Relaxed structures from a DFT study of NH3 adsorbed on bare NiSi(010), in the setting Pnma, whose b is the shortest axis

They can include metastable forms and reference structures, such as a clean host or a free molecule. Learned potentials proposed many of the starting structures, and made any amorphous part.

A slab (H3NNi40Si40), relaxed in r2SCAN+rVV10 with the first 32 atoms held:
84
Lattice="10.1792 0 0 0 11.0949 0 0 0 24" pbc="T T F"
Si 4.181 0.468 5
Si 9.271 0.468 5
Si 1.636 2.305 5
Si 6.726 2.305 5
Ni 5.048 3.819 5
Ni 10.138 3.819 5
Ni 2.503 4.502 5
Ni 7.593 4.502 5
Si 4.181 6.016 5
Si 9.271 6.016 5
Si 1.636 7.853 5
Si 6.726 7.853 5
Ni 5.048 9.367 5
Ni 10.138 9.367 5
Ni 2.503 10.049 5
Ni 7.593 10.049 5
Ni 2.586 1.046 6.674
Ni 7.676 1.046 6.674
Ni 0.041 1.728 6.674
Ni 5.131 1.728 6.674
Si 3.453 3.242 6.674
Si 8.543 3.242 6.674
Si 0.908 5.079 6.674
Si 5.998 5.079 6.674
Ni 2.586 6.593 6.674
Ni 7.676 6.593 6.674
Ni 0.041 7.276 6.674
Ni 5.131 7.276 6.674
Si 3.453 8.79 6.674
Si 8.543 8.79 6.674
Si 0.908 10.627 6.674
Si 5.998 10.627 6.674
Si 4.181 0.407 8.286
Si 9.266 0.401 8.284
Si 1.637 2.372 8.292
Si 6.719 2.357 8.284
Ni 5.03 3.848 8.326
Ni 2.493 4.544 8.343
Ni 5.039 9.33 8.343
Ni 2.49 10.024 8.335
Ni 7.576 10.01 8.34
Ni 10.124 3.866 8.383
Ni 7.582 4.537 8.364
Si 4.173 6.052 8.366
Si 9.254 6.058 8.374
Si 1.63 7.824 8.371
Si 6.722 7.81 8.385
Ni 10.124 9.328 8.357
Ni 7.667 1.031 9.875
Ni 2.596 1.069 9.879
Ni 0.043 1.705 9.871
Ni 5.13 1.712 9.868
Si 3.456 3.221 9.974
Si 8.509 3.163 9.96
Si 5.987 10.638 9.983
Si 0.919 10.664 9.97
Si 0.939 5.1 10.088
Si 5.983 5.068 10.053
Ni 2.586 6.633 10.096
Ni 0.02 7.26 10.102
Ni 5.11 7.252 10.101
Si 3.475 8.825 10.067
Si 8.536 8.808 10.086
Ni 7.649 6.624 10.153
Ni 5.026 3.678 11.538
Ni 10.097 3.674 11.464
Ni 7.513 4.334 11.526
Ni 10.104 9.498 11.545
Ni 2.493 10.223 11.539
Si 9.316 0.533 11.611
Si 4.255 0.569 11.634
Si 1.673 2.238 11.608
Si 6.749 2.174 11.647
Ni 2.466 4.382 11.572
Si 9.227 5.767 11.613
Si 1.662 8.113 11.621
Ni 4.995 9.5 11.587
Ni 7.554 10.184 11.568
Si 4.185 5.805 11.664
Si 6.691 8.059 11.682
N 9.479 6.527 13.385
H 9.079 7.47 13.42
H 0.296 6.607 13.602
H 9.027 5.942 14.086

A slab (H3NNi40Si40), relaxed in rev-vdW-DF2 with the first 32 atoms held:
84
Lattice="10.2708 0 0 0 11.1947 0 0 0 24.216" pbc="T T F"
Si 4.219 0.472 5.045
Si 9.354 0.472 5.045
Si 1.651 2.326 5.045
Si 6.787 2.326 5.045
Ni 5.093 3.853 5.045
Ni 10.229 3.853 5.045
Ni 2.526 4.543 5.045
Ni 7.661 4.543 5.045
Si 4.219 6.07 5.045
Si 9.354 6.07 5.045
Si 1.651 7.924 5.045
Si 6.787 7.924 5.045
Ni 5.093 9.451 5.045
Ni 10.229 9.451 5.045
Ni 2.526 10.139 5.045
Ni 7.661 10.139 5.045
Ni 2.609 1.055 6.734
Ni 7.745 1.055 6.734
Ni 0.041 1.744 6.734
Ni 5.177 1.744 6.734
Si 3.484 3.271 6.734
Si 8.62 3.271 6.734
Si 0.916 5.125 6.734
Si 6.052 5.125 6.734
Ni 2.609 6.652 6.734
Ni 7.745 6.652 6.734
Ni 0.041 7.341 6.734
Ni 5.177 7.341 6.734
Si 3.484 8.869 6.734
Si 8.62 8.869 6.734
Si 0.916 10.723 6.734
Si 6.052 10.723 6.734
Si 4.196 0.487 8.427
Si 9.341 0.499 8.44
Si 1.621 2.297 8.433
Si 6.768 2.308 8.417
Ni 5.08 3.831 8.407
Ni 10.216 3.836 8.431
Ni 7.642 4.527 8.397
Si 4.201 6.032 8.386
Si 9.332 6.049 8.381
Si 1.631 7.96 8.382
Si 6.771 7.958 8.38
Ni 5.078 9.465 8.405
Ni 10.212 9.477 8.413
Ni 2.508 10.16 8.426
Ni 7.649 10.16 8.41
Ni 2.51 4.508 8.455
Ni 2.603 6.679 10.025
Ni 7.735 6.675 10.013
Ni 5.179 7.31 10.021
Ni 0.023 7.353 10.023
Ni 7.724 1.077 10.13
Ni 5.183 1.708 10.127
Si 3.527 3.247 10.145
Si 8.607 3.274 10.112
Si 6.065 5.13 10.074
Si 0.889 5.194 10.062
Si 3.504 8.839 10.069
Si 8.617 8.872 10.085
Si 0.916 10.716 10.148
Si 6.075 10.699 10.123
Ni 2.59 1.076 10.156
Ni 0.014 1.712 10.195
Ni 10.148 3.971 11.617
Ni 2.483 4.623 11.567
Ni 7.634 4.606 11.642
Ni 5.079 9.353 11.635
Ni 2.505 10.062 11.633
Si 4.252 0.286 11.717
Si 1.602 2.526 11.697
Ni 5.069 3.914 11.666
Si 4.242 6.056 11.719
Si 1.666 7.944 11.719
Si 6.827 7.894 11.744
Ni 10.183 9.402 11.671
Ni 7.606 10.059 11.678
Si 9.298 0.34 11.779
Si 6.796 2.457 11.769
Si 9.348 6.122 11.757
H 1.396 0.782 13.495
N 1.804 1.734 13.489
H 2.802 1.646 13.736
H 1.325 2.314 14.19

A slab (H3NNi40Si40), relaxed in vdW-DF2 with the first 32 atoms held:
84
Lattice="10.5823 0 0 0 11.5342 0 0 0 24.9504" pbc="T T F"
Si 4.347 0.486 5.198
Si 9.638 0.486 5.198
Si 1.701 2.396 5.198
Si 6.992 2.396 5.198
Ni 5.248 3.97 5.198
Ni 10.54 3.97 5.198
Ni 2.602 4.68 5.198
Ni 7.894 4.68 5.198
Si 4.347 6.254 5.198
Si 9.638 6.254 5.198
Si 1.701 8.164 5.198
Si 6.992 8.164 5.198
Ni 5.248 9.738 5.198
Ni 10.54 9.738 5.198
Ni 2.602 10.447 5.198
Ni 7.894 10.447 5.198
Ni 2.688 1.087 6.938
Ni 7.98 1.087 6.938
Ni 0.043 1.796 6.938
Ni 5.334 1.796 6.938
Si 3.59 3.37 6.938
Si 8.881 3.37 6.938
Si 0.944 5.28 6.938
Si 6.236 5.28 6.938
Ni 2.688 6.854 6.938
Ni 7.98 6.854 6.938
Ni 0.043 7.564 6.938
Ni 5.334 7.564 6.938
Si 3.59 9.138 6.938
Si 8.881 9.138 6.938
Si 0.944 11.048 6.938
Si 6.236 11.048 6.938
Si 4.311 0.469 8.649
Si 1.655 2.401 8.65
Si 6.964 2.41 8.643
Ni 7.893 4.649 8.647
Si 4.311 6.218 8.639
Si 9.597 6.237 8.639
Si 1.664 8.196 8.637
Si 6.959 8.197 8.635
Si 9.612 0.481 8.672
Ni 5.255 3.987 8.65
Ni 10.543 3.994 8.675
Ni 2.606 4.628 8.711
Ni 5.25 9.769 8.66
Ni 10.542 9.778 8.663
Ni 2.604 10.427 8.672
Ni 7.898 10.427 8.661
Ni 7.946 6.912 10.349
Ni 2.651 1.137 10.408
Ni 7.947 1.138 10.393
Ni 5.325 1.736 10.375
Si 3.655 3.305 10.421
Si 8.877 3.324 10.385
Si 6.265 5.319 10.38
Si 0.925 5.379 10.365
Ni 2.656 6.909 10.361
Ni 0.002 7.547 10.355
Ni 5.307 7.501 10.351
Si 3.619 9.079 10.376
Si 8.897 9.114 10.39
Si 0.956 11.084 10.417
Si 6.265 11.081 10.403
Ni 10.579 1.73 10.468
Ni 2.57 4.697 11.835
Ni 5.247 4.009 11.939
Ni 10.468 4.06 11.884
Ni 7.878 4.67 11.917
Ni 5.241 9.715 11.905
Ni 10.505 9.766 11.95
Ni 2.597 10.399 11.903
Ni 7.855 10.392 11.944
Si 4.364 0.316 12.042
Si 1.633 2.599 11.984
Si 9.561 0.364 12.129
Si 6.989 2.519 12.107
Si 4.334 6.144 12.051
Si 9.601 6.199 12.093
Si 6.99 8.239 12.065
Si 1.68 8.284 12.054
H 1.403 0.897 13.929
N 1.847 1.82 13.861
H 2.838 1.706 14.099
H 1.411 2.446 14.542

A slab (H3NNi40Si40), relaxed in RPBE with the first 32 atoms held:
84
Lattice="10.3644 0 0 0 11.2968 0 0 0 24.4368" pbc="T T F"
Si 4.257 0.476 5.091
Si 9.44 0.476 5.091
Si 1.666 2.347 5.091
Si 6.848 2.347 5.091
Ni 5.14 3.889 5.091
Ni 10.322 3.889 5.091
Ni 2.549 4.584 5.091
Ni 7.731 4.584 5.091
Si 4.257 6.125 5.091
Si 9.44 6.125 5.091
Si 1.666 7.996 5.091
Si 6.848 7.996 5.091
Ni 5.14 9.537 5.091
Ni 10.322 9.537 5.091
Ni 2.549 10.232 5.091
Ni 7.731 10.232 5.091
Ni 2.633 1.065 6.795
Ni 7.816 1.065 6.795
Ni 0.042 1.759 6.795
Ni 5.224 1.759 6.795
Si 3.516 3.301 6.795
Si 8.699 3.301 6.795
Si 0.924 5.171 6.795
Si 6.107 5.171 6.795
Ni 2.633 6.713 6.795
Ni 7.816 6.713 6.795
Ni 0.042 7.408 6.795
Ni 5.224 7.408 6.795
Si 3.516 8.95 6.795
Si 8.699 8.95 6.795
Si 0.924 10.82 6.795
Si 6.107 10.82 6.795
Si 4.255 5.941 8.339
Si 9.433 5.953 8.336
Si 1.663 8.181 8.334
Si 6.848 8.175 8.338
Ni 5.12 3.782 8.529
Ni 10.297 3.786 8.54
Ni 2.515 4.459 8.542
Ni 7.692 4.475 8.499
Ni 5.106 9.642 8.496
Ni 10.282 9.649 8.496
Ni 2.525 10.337 8.528
Ni 7.707 10.336 8.528
Si 4.246 0.578 8.573
Si 9.424 0.592 8.592
Si 1.639 2.237 8.559
Si 6.83 2.232 8.578
Ni 2.633 6.745 9.778
Ni 7.812 6.742 9.792
Ni 0.033 7.404 9.784
Ni 5.222 7.384 9.786
Si 0.891 5.283 10.07
Si 6.087 5.253 10.085
Si 3.504 8.876 10.084
Si 8.675 8.887 10.093
Si 8.721 3.369 10.35
Ni 2.581 1.095 10.378
Ni 7.764 1.111 10.438
Ni 5.178 1.694 10.432
Si 3.542 3.347 10.385
Si 0.935 10.731 10.359
Si 6.129 10.725 10.365
Ni 10.357 1.696 10.473
Ni 2.499 5.042 11.699
Ni 7.704 5.037 11.722
Si 1.597 2.808 11.82
Si 6.793 2.817 11.825
Ni 5.066 4.271 11.812
Ni 10.241 4.288 11.794
Si 4.348 6.529 11.784
Si 9.535 6.55 11.793
Si 1.77 7.588 11.789
Si 6.961 7.591 11.794
Ni 5.1 9.049 11.752
Ni 10.281 9.072 11.755
Ni 2.473 9.846 11.804
Ni 7.656 9.855 11.824
Si 4.214 11.28 11.847
Si 9.385 0.014 11.879
H 2.948 1.611 13.631
N 2.026 2.074 13.644
H 1.331 1.363 13.9
H 2.025 2.815 14.352
